Relaxed structures from a DFT study of CH2CH2OH adsorbed on Ru(0001) precovered with 1.3 PhEt per nm²

They can include metastable forms and reference structures, such as a clean host or a free molecule. Learned potentials proposed many of the starting structures, and made any amorphous part.

A slab (C18H25ORu100), relaxed in rev-vdW-DF2 with the first 50 atoms held:
144
Lattice="13.5531 0 0 -6.7765 11.7373 0 0 0 25" pbc="T T F"
Ru 0 1.565 6
Ru 2.711 1.565 6
Ru 5.421 1.565 6
Ru 8.132 1.565 6
Ru 10.842 1.565 6
Ru -1.355 3.912 6
Ru 1.355 3.912 6
Ru 4.066 3.912 6
Ru 6.777 3.912 6
Ru 9.487 3.912 6
Ru -2.711 6.26 6
Ru 0 6.26 6
Ru 2.711 6.26 6
Ru 5.421 6.26 6
Ru 8.132 6.26 6
Ru -4.066 8.607 6
Ru -1.355 8.607 6
Ru 1.355 8.607 6
Ru 4.066 8.607 6
Ru 6.776 8.607 6
Ru -5.421 10.955 6
Ru -2.711 10.955 6
Ru 0 10.955 6
Ru 2.711 10.955 6
Ru 5.421 10.955 6
Ru 1.355 0.782 8.138
Ru 4.066 0.782 8.138
Ru 6.777 0.782 8.138
Ru 9.487 0.782 8.138
Ru 12.198 0.782 8.138
Ru 0 3.13 8.138
Ru 2.711 3.13 8.138
Ru 5.421 3.13 8.138
Ru 8.132 3.13 8.138
Ru 10.843 3.13 8.138
Ru -1.355 5.477 8.138
Ru 1.355 5.477 8.138
Ru 4.066 5.477 8.138
Ru 6.777 5.477 8.138
Ru 9.487 5.477 8.138
Ru -2.711 7.825 8.138
Ru 0 7.825 8.138
Ru 2.711 7.825 8.138
Ru 5.421 7.825 8.138
Ru 8.132 7.825 8.138
Ru -4.066 10.172 8.138
Ru -1.355 10.172 8.138
Ru 1.355 10.172 8.138
Ru 4.066 10.172 8.138
Ru 6.777 10.172 8.138
Ru 0.001 1.563 10.246
Ru 1.357 8.609 10.244
Ru 2.703 1.568 10.285
Ru 5.419 1.564 10.28
Ru 8.123 1.563 10.269
Ru 10.837 1.568 10.278
Ru -1.363 3.911 10.266
Ru 1.362 3.907 10.288
Ru 4.064 3.912 10.289
Ru 6.777 3.916 10.271
Ru 9.483 3.914 10.275
Ru -2.716 6.26 10.253
Ru 0.005 6.261 10.265
Ru 2.706 6.267 10.278
Ru 5.419 6.258 10.269
Ru 8.137 6.254 10.278
Ru -4.068 8.603 10.278
Ru -1.354 8.613 10.274
Ru 4.059 8.607 10.284
Ru 6.78 8.613 10.295
Ru -5.429 10.958 10.274
Ru -2.715 10.958 10.277
Ru -0.005 10.956 10.267
Ru 2.709 10.951 10.264
Ru 5.428 10.955 10.289
Ru 4.107 0.773 12.335
Ru 6.773 0.82 12.336
Ru 9.457 0.801 12.318
Ru 5.423 3.123 12.345
Ru 8.129 3.098 12.329
Ru 10.806 3.137 12.337
Ru 4.092 5.442 12.336
Ru -1.377 5.487 12.303
Ru 1.356 5.479 12.339
Ru 6.75 5.455 12.323
Ru -2.702 7.826 12.312
Ru 5.442 7.818 12.325
Ru 6.774 10.148 12.345
Ru -4.023 10.161 12.323
Ru -1.393 10.198 12.339
Ru 4.079 10.169 12.337
Ru 12.168 0.774 12.367
Ru -0.004 3.171 12.362
Ru 2.753 3.16 12.36
Ru 9.488 5.477 12.393
Ru -0.027 7.811 12.361
Ru 2.766 7.806 12.444
Ru 8.143 7.818 12.367
Ru 1.351 10.203 12.367
Ru 1.395 0.743 12.451
C 1.263 2.353 14.405
C 1.374 7.116 14.404
C 0.164 0.157 14.487
C 12.409 0.789 14.511
C -1.216 2.225 14.462
C -0.017 3.025 14.497
C 0.148 7.887 14.495
C 2.723 9.167 14.466
C 0.243 9.325 14.479
C 1.519 9.982 14.51
C 1.389 0.915 14.597
C 9.404 5.553 14.553
C 2.68 7.728 14.592
O 8.229 7.663 14.6
H 5.534 7.85 14.61
H 2.15 2.949 14.685
H 1.307 6.052 14.691
H -3.927 10.162 14.723
H 11.39 2.699 14.756
H 3.66 9.666 14.755
H -0.643 9.905 14.773
H 6.965 10.838 14.787
H 11.574 0.236 14.947
H -0.064 4.026 14.935
H 8.533 4.98 14.916
H 10.311 5.041 14.922
H 3.826 5.945 14.926
H -0.736 7.419 14.937
H -3.247 7.503 14.85
H 8.284 8.595 14.892
H 1.586 10.988 14.932
H 3.498 0.845 14.996
C 9.386 6.942 15.129
C 3.699 6.942 15.398
C 2.563 0.458 15.45
C 5.061 7.591 15.583
C -4.076 10.699 15.687
H 5.757 6.904 16.084
H 9.281 6.955 16.233
H 5.002 8.521 16.173
H -4.955 10.284 16.209
H -3.19 10.483 16.303
H 2.47 0.961 16.433
H 3.257 6.751 16.396

A slab (C18H25ORu100), relaxed in rev-vdW-DF2 with the first 50 atoms held:
144
Lattice="13.5531 0 0 -6.7765 11.7373 0 0 0 25" pbc="T T F"
Ru 0 1.565 6
Ru 2.711 1.565 6
Ru 5.421 1.565 6
Ru 8.132 1.565 6
Ru 10.842 1.565 6
Ru -1.355 3.912 6
Ru 1.355 3.912 6
Ru 4.066 3.912 6
Ru 6.777 3.912 6
Ru 9.487 3.912 6
Ru -2.711 6.26 6
Ru 0 6.26 6
Ru 2.711 6.26 6
Ru 5.421 6.26 6
Ru 8.132 6.26 6
Ru -4.066 8.607 6
Ru -1.355 8.607 6
Ru 1.355 8.607 6
Ru 4.066 8.607 6
Ru 6.776 8.607 6
Ru -5.421 10.955 6
Ru -2.711 10.955 6
Ru 0 10.955 6
Ru 2.711 10.955 6
Ru 5.421 10.955 6
Ru 1.355 0.782 8.138
Ru 4.066 0.782 8.138
Ru 6.777 0.782 8.138
Ru 9.487 0.782 8.138
Ru 12.198 0.782 8.138
Ru 0 3.13 8.138
Ru 2.711 3.13 8.138
Ru 5.421 3.13 8.138
Ru 8.132 3.13 8.138
Ru 10.843 3.13 8.138
Ru -1.355 5.477 8.138
Ru 1.355 5.477 8.138
Ru 4.066 5.477 8.138
Ru 6.777 5.477 8.138
Ru 9.487 5.477 8.138
Ru -2.711 7.825 8.138
Ru 0 7.825 8.138
Ru 2.711 7.825 8.138
Ru 5.421 7.825 8.138
Ru 8.132 7.825 8.138
Ru -4.066 10.172 8.138
Ru -1.355 10.172 8.138
Ru 1.355 10.172 8.138
Ru 4.066 10.172 8.138
Ru 6.777 10.172 8.138
Ru 6.777 3.914 10.243
Ru -1.358 8.61 10.244
Ru 0 1.57 10.266
Ru 2.711 1.568 10.266
Ru 5.425 1.568 10.262
Ru 8.128 1.567 10.276
Ru 10.842 1.567 10.258
Ru -1.353 3.911 10.28
Ru 1.348 3.907 10.289
Ru 4.071 3.917 10.28
Ru 9.479 3.913 10.281
Ru -2.706 6.261 10.29
Ru -0.005 6.262 10.271
Ru 2.709 6.261 10.277
Ru 5.417 6.259 10.271
Ru 8.13 6.26 10.263
Ru -4.071 8.613 10.274
Ru 1.35 8.615 10.28
Ru 4.069 8.611 10.28
Ru 6.773 8.607 10.264
Ru -5.424 10.957 10.288
Ru -2.715 10.957 10.277
Ru 0.005 10.951 10.289
Ru 2.712 10.953 10.288
Ru 5.42 10.956 10.277
Ru 9.52 0.75 12.329
Ru 1.364 0.752 12.323
Ru 4.044 0.782 12.316
Ru 6.793 0.778 12.34
Ru 12.196 0.761 12.326
Ru 10.867 3.124 12.32
Ru -1.371 5.447 12.343
Ru 1.39 5.487 12.318
Ru 4.03 5.518 12.336
Ru 9.496 5.47 12.337
Ru 2.754 7.813 12.333
Ru 5.419 7.857 12.334
Ru 8.098 7.855 12.321
Ru 4.071 10.169 12.346
Ru 6.777 10.162 12.341
Ru -0.001 3.119 12.399
Ru 2.697 3.119 12.361
Ru 5.411 3.115 12.359
Ru 8.182 3.098 12.419
Ru 6.778 5.512 12.366
Ru -2.744 7.811 12.364
Ru 0.043 7.802 12.415
Ru -4.112 10.2 12.351
Ru -1.359 10.21 12.366
Ru 1.404 10.197 12.358
C 6.952 2.422 14.439
C 8.133 4.58 14.427
C -1.304 7.151 14.434
C -0.065 9.281 14.436
C 5.668 3.099 14.5
C 5.654 4.537 14.479
C 6.875 5.299 14.506
C -2.566 7.86 14.507
C -2.548 9.299 14.466
C -1.306 10.027 14.506
C 0.057 3.052 14.563
C 8.202 3.139 14.56
O 2.534 3.227 14.611
H 2.369 4.197 14.641
C -0.033 7.837 14.555
H 6.971 1.358 14.73
H 9.044 5.135 14.711
H -1.32 6.088 14.729
H 0.856 9.816 14.723
H 4.731 5.05 14.781
H -3.465 9.831 14.755
H 1.516 1.486 14.937
H -0.753 2.373 14.886
H 4.81 2.574 14.926
H 10.308 2.997 14.939
H 6.865 6.301 14.941
H -3.432 7.358 14.945
H -1.296 11.028 14.947
H 9.456 1.448 14.985
H -0.189 4.051 14.969
H 1.172 6.13 15.012
H 2.047 7.662 15.06
C 1.351 2.555 15.16
C 9.37 2.512 15.281
C 1.086 7.188 15.335
H 1.401 2.699 16.258
C 9.248 2.628 16.806
C 0.864 7.263 16.851
H 9.197 3.682 17.12
H -0.072 6.76 17.139
H 8.338 2.125 17.167
H 0.801 8.309 17.186
H 10.114 2.165 17.302
H 1.691 6.782 17.393

A slab (C18H25ORu100), relaxed in rev-vdW-DF2 with the first 50 atoms held:
144
Lattice="13.5531 0 0 -6.7765 11.7373 0 0 0 25" pbc="T T F"
Ru 0 1.565 6
Ru 2.711 1.565 6
Ru 5.421 1.565 6
Ru 8.132 1.565 6
Ru 10.842 1.565 6
Ru -1.355 3.912 6
Ru 1.355 3.912 6
Ru 4.066 3.912 6
Ru 6.777 3.912 6
Ru 9.487 3.912 6
Ru -2.711 6.26 6
Ru 0 6.26 6
Ru 2.711 6.26 6
Ru 5.421 6.26 6
Ru 8.132 6.26 6
Ru -4.066 8.607 6
Ru -1.355 8.607 6
Ru 1.355 8.607 6
Ru 4.066 8.607 6
Ru 6.776 8.607 6
Ru -5.421 10.955 6
Ru -2.711 10.955 6
Ru 0 10.955 6
Ru 2.711 10.955 6
Ru 5.421 10.955 6
Ru 1.355 0.782 8.138
Ru 4.066 0.782 8.138
Ru 6.777 0.782 8.138
Ru 9.487 0.782 8.138
Ru 12.198 0.782 8.138
Ru 0 3.13 8.138
Ru 2.711 3.13 8.138
Ru 5.421 3.13 8.138
Ru 8.132 3.13 8.138
Ru 10.843 3.13 8.138
Ru -1.355 5.477 8.138
Ru 1.355 5.477 8.138
Ru 4.066 5.477 8.138
Ru 6.777 5.477 8.138
Ru 9.487 5.477 8.138
Ru -2.711 7.825 8.138
Ru 0 7.825 8.138
Ru 2.711 7.825 8.138
Ru 5.421 7.825 8.138
Ru 8.132 7.825 8.138
Ru -4.066 10.172 8.138
Ru -1.355 10.172 8.138
Ru 1.355 10.172 8.138
Ru 4.066 10.172 8.138
Ru 6.777 10.172 8.138
Ru 5.42 1.565 10.245
Ru 6.774 8.609 10.243
Ru -0.002 1.563 10.259
Ru 2.71 1.569 10.274
Ru 8.131 1.567 10.272
Ru 10.844 1.567 10.272
Ru -1.364 3.912 10.283
Ru 1.35 3.915 10.283
Ru 4.061 3.914 10.278
Ru 6.779 3.908 10.291
Ru 9.493 3.908 10.278
Ru -2.711 6.263 10.263
Ru 0.003 6.266 10.278
Ru 2.711 6.261 10.267
Ru 5.422 6.264 10.265
Ru 8.128 6.261 10.281
Ru -4.063 8.612 10.277
Ru -1.351 8.607 10.282
Ru 1.355 8.605 10.288
Ru 4.073 8.607 10.274
Ru 5.425 10.947 10.28
Ru -5.417 10.955 10.26
Ru -2.702 10.958 10.29
Ru -0.003 10.957 10.28
Ru 2.709 10.954 10.279
Ru 1.325 0.811 12.32
Ru 9.53 0.754 12.32
Ru 12.207 0.793 12.32
Ru 0.029 3.108 12.324
Ru 2.659 3.156 12.349
Ru 8.154 3.158 12.346
Ru 1.381 5.477 12.331
Ru 4.025 5.481 12.324
Ru 6.789 5.47 12.338
Ru 9.483 5.465 12.316
Ru -2.689 7.836 12.323
Ru 0.012 7.841 12.34
Ru 2.675 7.81 12.332
Ru 1.388 10.14 12.333
Ru -4.049 10.168 12.333
Ru 4.029 10.191 12.349
Ru 4.037 0.772 12.368
Ru 6.828 0.756 12.42
Ru 10.856 3.124 12.402
Ru 5.419 3.16 12.366
Ru -1.354 5.484 12.362
Ru 5.379 7.8 12.413
Ru 8.162 7.81 12.366
Ru -1.353 10.118 12.359
Ru 6.786 10.207 12.376
C 5.534 0.071 14.434
C 6.767 2.201 14.432
C 6.71 7.141 14.434
C 5.449 9.257 14.436
C 4.269 0.777 14.508
C 4.283 2.215 14.481
C 5.522 2.946 14.507
C 7.964 7.862 14.512
C 7.93 9.301 14.483
C 6.681 10.016 14.518
C 6.802 0.759 14.559
C 11.014 3.172 14.561
O -1.333 5.348 14.592
C 5.43 7.812 14.552
H 7.683 2.743 14.722
H -0.486 4.864 14.712
H 6.738 6.077 14.723
H 4.522 9.785 14.717
H -1.251 10.741 14.715
H 3.367 2.744 14.777
H -4.712 9.836 14.784
H 3.408 0.268 14.948
H 11.858 2.536 14.888
H 8.836 7.363 14.942
H 6.651 11.021 14.946
H 8.9 0.548 14.97
H 10.096 2.701 14.959
H 5.535 3.942 14.957
H 10.231 5.153 14.978
H 4.218 6.086 14.966
H 3.342 7.615 15.013
H 1.218 10.768 14.999
C -2.415 4.55 15.167
C 7.942 0.097 15.297
C 4.302 7.141 15.299
H -2.232 4.524 16.259
C 7.796 0.215 16.82
C 4.491 7.204 16.82
H 7.774 1.27 17.134
H 5.426 6.708 17.125
H 4.537 8.248 17.167
H 0.088 11.478 17.164
H 3.657 6.71 17.339
H 1.86 11.461 17.332

A slab (C18H25ORu100), relaxed in rev-vdW-DF2 with the first 50 atoms held:
144
Lattice="13.5531 0 0 -6.7765 11.7373 0 0 0 25" pbc="T T F"
Ru 0 1.565 6
Ru 2.711 1.565 6
Ru 5.421 1.565 6
Ru 8.132 1.565 6
Ru 10.842 1.565 6
Ru -1.355 3.912 6
Ru 1.355 3.912 6
Ru 4.066 3.912 6
Ru 6.777 3.912 6
Ru 9.487 3.912 6
Ru -2.711 6.26 6
Ru 0 6.26 6
Ru 2.711 6.26 6
Ru 5.421 6.26 6
Ru 8.132 6.26 6
Ru -4.066 8.607 6
Ru -1.355 8.607 6
Ru 1.355 8.607 6
Ru 4.066 8.607 6
Ru 6.776 8.607 6
Ru -5.421 10.955 6
Ru -2.711 10.955 6
Ru 0 10.955 6
Ru 2.711 10.955 6
Ru 5.421 10.955 6
Ru 1.355 0.782 8.138
Ru 4.066 0.782 8.138
Ru 6.777 0.782 8.138
Ru 9.487 0.782 8.138
Ru 12.198 0.782 8.138
Ru 0 3.13 8.138
Ru 2.711 3.13 8.138
Ru 5.421 3.13 8.138
Ru 8.132 3.13 8.138
Ru 10.843 3.13 8.138
Ru -1.355 5.477 8.138
Ru 1.355 5.477 8.138
Ru 4.066 5.477 8.138
Ru 6.777 5.477 8.138
Ru 9.487 5.477 8.138
Ru -2.711 7.825 8.138
Ru 0 7.825 8.138
Ru 2.711 7.825 8.138
Ru 5.421 7.825 8.138
Ru 8.132 7.825 8.138
Ru -4.066 10.172 8.138
Ru -1.355 10.172 8.138
Ru 1.355 10.172 8.138
Ru 4.066 10.172 8.138
Ru 6.777 10.172 8.138
Ru -0.002 1.565 10.244
Ru 1.357 8.609 10.244
Ru 2.706 1.57 10.282
Ru 5.421 1.565 10.28
Ru 8.123 1.563 10.27
Ru 10.838 1.568 10.28
Ru -1.364 3.913 10.267
Ru 1.36 3.908 10.289
Ru 4.064 3.912 10.29
Ru 6.777 3.916 10.271
Ru 9.484 3.915 10.276
Ru -2.715 6.259 10.251
Ru 0.004 6.261 10.265
Ru 2.705 6.266 10.279
Ru 5.419 6.258 10.271
Ru 8.139 6.254 10.28
Ru -4.068 8.607 10.28
Ru -1.353 8.613 10.275
Ru 4.059 8.607 10.284
Ru 6.78 8.613 10.294
Ru -5.429 10.957 10.274
Ru -2.715 10.958 10.274
Ru -0.004 10.957 10.267
Ru 2.709 10.951 10.264
Ru 5.427 10.953 10.288
Ru 4.108 0.772 12.332
Ru 6.772 0.82 12.336
Ru 9.457 0.802 12.318
Ru 5.424 3.123 12.346
Ru 8.131 3.096 12.329
Ru 10.807 3.141 12.34
Ru 4.091 5.442 12.337
Ru -1.378 5.488 12.306
Ru 1.354 5.473 12.341
Ru 6.751 5.458 12.323
Ru -2.703 7.828 12.314
Ru 5.442 7.818 12.325
Ru -4.027 10.159 12.325
Ru -1.397 10.198 12.341
Ru 4.073 10.166 12.337
Ru 1.397 0.758 12.418
Ru 12.164 0.769 12.368
Ru -0.006 3.168 12.366
Ru 2.757 3.156 12.357
Ru 9.482 5.479 12.396
Ru -0.025 7.811 12.36
Ru 2.766 7.804 12.445
Ru 8.145 7.823 12.364
Ru 6.777 10.146 12.352
Ru 1.35 10.203 12.368
C 0.058 0.107 14.447
C 1.281 2.245 14.437
C 1.387 7.124 14.406
C 12.344 0.805 14.512
C -1.203 2.244 14.462
C 0.036 2.982 14.506
C 0.161 7.898 14.493
C 2.74 9.172 14.464
C 0.26 9.336 14.481
C 1.537 9.989 14.511
C 1.326 0.801 14.559
C 9.313 5.56 14.552
C 2.693 7.733 14.593
O 8.27 7.745 14.609
H 5.554 7.841 14.597
H 2.197 2.788 14.724
H 1.317 6.06 14.692
H 6.825 10.782 14.743
H 11.429 2.766 14.757
H 8.46 8.692 14.779
H 3.679 9.668 14.753
H -0.624 9.916 14.778
H 11.48 0.296 14.947
H 8.394 5.047 14.888
H 10.169 4.982 14.944
H 3.834 5.946 14.925
H -3.222 7.447 14.87
H -0.722 7.433 14.938
H 1.608 10.995 14.932
H 0.037 3.98 14.95
H -4.211 10.847 15.017
H 3.409 0.653 15.055
C 9.376 6.944 15.138
C 2.455 0.167 15.336
C 3.715 6.946 15.395
C 5.079 7.589 15.572
H 5.774 6.902 16.075
H 9.263 6.954 16.241
H 5.029 8.522 16.157
H 3.277 6.758 16.396
C 2.24 0.251 16.853
H -5.468 11.482 17.15
H 2.171 1.299 17.182
H -3.703 11.517 17.394
